Relaxed surfaces of SnNb2O7 (C2/c)

Miller indices refer to the conventional cell with roughly a = 17.7 Å, b = 4.8 Å, c = 5.6 Å, beta = 89.3°. A slab's termination, or an adsorbate's site, needn't be the most stable one. Unless it was free, the lattice is the bulk crystal's, which may come from another functional.

A (11-1) slab (12 Nb, 42 O and 6 Sn atoms), relaxed in r2SCAN:
60
Lattice="7.459 0 0 1.507 8.9833 0 0 0 26.4616" pbc="T T F"
O 4.804 7.515 7.002
O 5.838 5.129 8.13
Nb 5.26 6.882 8.507
O 7.32 7.311 8.576
O 7.411 2.459 8.774
O 2.353 8.667 9.048
O 3.391 6.042 9.11
O 1.138 4.941 9.226
Nb 1.495 6.985 9.251
Sn 6.647 4.109 9.63
O 4.711 3.148 9.723
O 5.157 8.576 9.736
O 2.438 2.141 9.833
Sn 2.925 4.136 9.753
Nb 0.589 1.294 10.083
O 6.063 0.792 10.327
Nb 4.294 1.195 10.33
O 6.042 5.682 10.823
O 1.361 7.016 11.099
O 7.395 3.032 11.227
O 2.653 4.433 11.714
O 1.052 0.629 11.854
O 4.025 1.57 12.193
O 3.895 6.624 12.42
Nb 5.633 6.125 12.637
O 6.507 7.901 12.628
Nb 1.926 6.22 12.716
O 5.249 4.078 12.85
O 7.762 5.277 12.99
Sn 3.407 3.303 13.231
Sn 7.136 3.303 13.231
O 6.51 1.328 13.471
O 1.565 2.528 13.612
Nb 4.888 0.386 13.745
Nb 1.181 0.48 13.824
O 1.813 7.688 13.834
O 4.425 8.965 14.041
O 2.789 5.036 14.269
O 5.762 5.977 14.608
O 4.161 2.173 14.748
O 6.878 3.573 15.235
O 6.96 8.572 15.362
O 0.771 0.924 15.638
Nb 2.52 5.411 16.132
O 8.21 5.813 16.134
Nb 6.225 5.311 16.379
O 4.376 4.465 16.628
Sn 3.888 2.469 16.708
O 2.103 3.457 16.738
O 3.164 7.012 16.726
Sn 7.626 2.496 16.832
O 5.676 1.664 17.236
Nb 6.825 8.604 17.211
O 3.423 0.563 17.351
O 5.968 6.921 17.414
O 6.861 4.146 17.688
O 8.46 8.278 17.886
Nb 3.06 8.707 17.955
O 0.975 1.477 18.332
O 3.516 8.073 19.46

A (101) slab (16 Nb, 56 O and 8 Sn atoms), relaxed in r2SCAN:
80
Lattice="4.8885 0 0 0 18.3546 0 0 0 25.7448" pbc="T T F"
O 2.337 3.328 7.202
O 0.107 12.506 7.202
O 0.24 7.264 8.06
O 2.205 16.441 8.06
O 4.8 4.228 8.288
O 2.533 13.405 8.288
O 0.916 1.124 8.402
O 1.529 10.302 8.402
Nb 1.425 3.094 8.611
Nb 1.019 12.271 8.611
Sn 3.926 5.829 8.986
Nb 1.263 8.532 8.977
Sn 3.407 15.007 8.986
Nb 1.181 17.709 8.977
O 2.846 7.582 9.466
O 4.487 16.76 9.466
O 2.215 4.89 9.599
O 0.229 14.068 9.599
O 2.862 2.335 9.948
O 4.471 11.512 9.948
O 0.326 8.704 10.485
O 2.118 17.881 10.485
O 4.669 6.122 10.816
O 2.663 15.299 10.816
O 0.436 3.262 10.947
O 2.009 12.439 10.947
O 4.425 0.425 11.501
Nb 3.79 2.262 11.48
Sn 1.38 4.988 11.517
O 2.908 9.602 11.501
Nb 3.543 11.439 11.48
Sn 1.064 14.165 11.517
Nb 3.726 7.861 11.61
Nb 3.607 17.039 11.61
O 2.243 6.755 12.147
O 0.201 15.933 12.147
O 2.985 3.974 12.328
O 4.348 13.151 12.328
O 2.241 1.426 12.642
O 0.204 10.603 12.642
O 4.685 7.751 13.103
O 2.648 16.929 13.103
O 0.541 5.203 13.417
O 1.903 14.381 13.417
O 4.687 2.422 13.598
O 2.646 11.599 13.598
Nb 1.282 1.316 14.135
Nb 1.162 10.493 14.135
Sn 3.825 4.189 14.228
O 1.98 8.752 14.244
Sn 3.508 13.366 14.228
O 0.464 17.93 14.244
Nb 1.346 6.916 14.265
Nb 1.098 16.093 14.265
O 2.88 5.915 14.798
O 4.453 15.093 14.798
O 2.225 3.056 14.929
O 0.219 12.233 14.929
O 2.77 0.474 15.26
O 4.563 9.651 15.26
O 0.418 6.842 15.796
O 2.027 16.02 15.796
O 4.659 4.287 16.145
O 2.673 13.464 16.145
O 0.402 1.595 16.278
O 2.043 10.772 16.278
Nb 3.707 0.646 16.768
Sn 1.482 3.348 16.759
Nb 3.626 9.823 16.768
Sn 0.963 12.525 16.759
Nb 3.869 6.083 17.133
Nb 3.464 15.26 17.133
O 3.36 8.053 17.342
O 3.973 17.23 17.342
O 2.356 4.949 17.457
O 0.089 14.127 17.457
O 2.684 1.913 17.685
O 4.649 11.091 17.685
O 4.781 5.849 18.543
O 2.551 15.026 18.543

A (010) slab (20 Nb, 70 O and 10 Sn atoms), relaxed in r2SCAN:
100
Lattice="5.6338 0 0 -0.2513 17.5477 0 0 0 26.51" pbc="T T F"
O 0.717 1.841 7.298
O 1.849 15.707 7.298
O 4.041 3.356 7.389
O 2.171 5.909 7.351
O 0.394 11.639 7.351
O 4.158 14.191 7.389
O 1.283 8.774 7.561
O 4.225 0 8.166
Nb 4.891 1.83 8.195
Nb 3.308 15.718 8.195
Nb 1.109 7.047 8.405
Nb 1.456 10.501 8.405
Sn 2.664 4.261 8.471
Sn -0.099 13.286 8.471
O 5.012 7.225 9.162
O 3.187 10.323 9.162
O 0.943 4.993 9.255
O 1.623 12.555 9.255
O 2.698 2.446 9.403
O -0.133 15.102 9.403
O 2.248 7.44 9.799
O 0.318 10.107 9.799
O 5.582 2.418 9.949
O 2.618 15.129 9.949
O 3.809 5.034 9.984
O 4.39 12.514 9.984
O 1.408 0 10.104
Sn 5.531 4.273 10.84
Nb 3.836 6.983 10.764
Nb 4.363 10.565 10.764
Sn 2.668 13.275 10.84
Nb 1.848 1.687 10.868
Nb 0.718 15.86 10.868
O 4.1 8.774 11.384
O 1.625 3.584 11.712
O 5.519 6.208 11.668
O 2.68 11.339 11.668
O 0.941 13.964 11.712
O 3.311 1.283 11.891
O 4.888 16.265 11.891
O 2.762 6.224 12.232
O 5.438 11.324 12.232
O 0.458 1.293 12.391
O 1.283 8.774 12.374
O 2.108 16.255 12.391
O 4.465 3.603 12.477
O 3.734 13.945 12.477
Nb 0.885 7.087 13.189
Nb 1.68 10.461 13.189
Nb 4.623 1.687 13.321
Sn 2.754 4.387 13.255
Sn -0.188 13.161 13.255
Nb 3.576 15.86 13.321
O 1.043 5.171 14.033
O 1.523 12.376 14.033
O 4.225 0 14.136
O 5.05 7.481 14.119
O 3.149 10.067 14.119
O 2.746 2.55 14.278
O -0.181 14.998 14.278
O 2.197 7.491 14.619
O 0.369 10.056 14.619
O -0.011 2.566 14.842
O 3.883 5.19 14.798
O 4.316 12.358 14.798
O 2.576 14.982 14.842
O 1.408 0 15.126
Nb 3.66 7.087 15.642
Nb 4.539 10.461 15.642
Nb 1.672 1.791 15.746
Sn -0.023 4.501 15.67
Sn 2.589 13.046 15.67
Nb 0.894 15.757 15.746
O 4.1 8.774 16.406
O 1.699 3.74 16.526
O 0.866 13.808 16.526
O -0.074 6.356 16.561
O 2.639 11.192 16.561
O 3.26 1.334 16.711
O 4.939 16.214 16.711
O 2.81 6.328 17.107
O 5.39 11.219 17.107
O 0.496 1.549 17.348
O 4.565 3.781 17.255
O 3.634 13.767 17.255
O 2.07 15.999 17.348
Sn 2.844 4.512 18.039
Sn 5.355 13.035 18.039
Nb 4.399 1.727 18.105
Nb 3.801 15.821 18.105
Nb 0.617 6.944 18.315
O 1.283 8.774 18.344
Nb 1.949 10.603 18.315
O 4.225 0 18.949
O 1.467 5.417 19.121
O 1.099 12.13 19.121
O 3.337 2.865 19.159
O 4.791 6.933 19.212
O 3.408 10.615 19.212
O 4.862 14.683 19.159

A (311) slab (16 Nb, 56 O and 8 Sn atoms), relaxed in r2SCAN:
80
Lattice="7.459 0 0 2.5584 10.3319 0 0 0 27.2588" pbc="T T F"
O 5.551 0.841 7.404
O 3.221 2.592 7.68
O 8.973 7.331 7.801
O 1.487 0.531 7.909
Nb 3.716 0.813 8.139
O 8.324 4.371 8.145
O 6.249 9.161 8.304
Nb 7.192 0.701 8.429
O 5.957 6.108 8.472
Sn 2.633 4.031 8.952
Sn 6.595 4.359 9.132
O 3.921 7.902 9.169
O 7.14 2.284 9.424
Nb 1.934 7.61 9.427
Nb 5.703 7.73 9.413
O 9.316 9.619 9.493
O 4.666 3.798 9.684
O 4.119 1.154 9.834
O 2.624 5.757 10.077
O 7.666 7.267 10.381
O 2.252 2.918 10.591
O 7.359 4.457 10.97
O 5.761 9.084 11.029
O 5.287 6.471 11.208
Nb 4.282 2.583 11.412
Nb 8.024 2.541 11.534
O 0.729 0.643 11.594
O 2.766 7.999 11.674
O 6.026 2.322 11.8
Sn 3.429 6.099 12.001
Sn 7.124 6.203 12.077
O 8.18 9.862 12.319
O 3.509 1.24 12.501
O 4.034 4.176 12.45
Nb 2.461 9.586 12.674
Nb 6.166 9.643 12.668
O 1.535 5.757 12.866
O 1.069 3.129 13.131
O 6.894 7.829 13.338
O 4.494 9.238 13.574
O 6.575 4.994 13.685
O 4.174 6.402 13.921
O 7.442 0.77 14.127
O 9.534 8.474 14.393
Nb 4.903 4.588 14.591
Nb 8.608 4.645 14.585
O 5.001 2.66 14.758
O 7.035 10.056 14.809
O 2.888 4.369 14.939
Sn 3.944 8.028 15.182
Sn 7.639 8.132 15.258
O 2.485 1.578 15.459
O 8.302 6.232 15.585
Nb 0.487 1.358 15.724
O 7.781 3.257 15.665
Nb 4.229 1.317 15.846
O 5.781 7.76 16.051
O 5.308 5.147 16.23
O 3.71 9.774 16.289
O 6.259 0.982 16.668
O 3.403 6.965 16.878
O 8.444 8.475 17.182
O 4.391 2.746 17.425
O 3.844 0.102 17.574
O 1.37 1.615 17.834
O 1.752 4.613 17.766
Nb 5.366 6.501 17.846
Nb 1.676 6.621 17.832
O 7.148 6.33 18.09
Sn 4.474 9.872 18.127
Sn 8.436 10.201 18.306
Nb 1.319 3.199 18.83
O 5.112 8.123 18.787
O 4.819 5.07 18.955
Nb 4.794 3.087 19.12
O 2.744 9.86 19.114
O 7.023 3.369 19.35
O 2.096 6.901 19.458
O 5.29 1.308 19.579
O 2.959 3.058 19.855
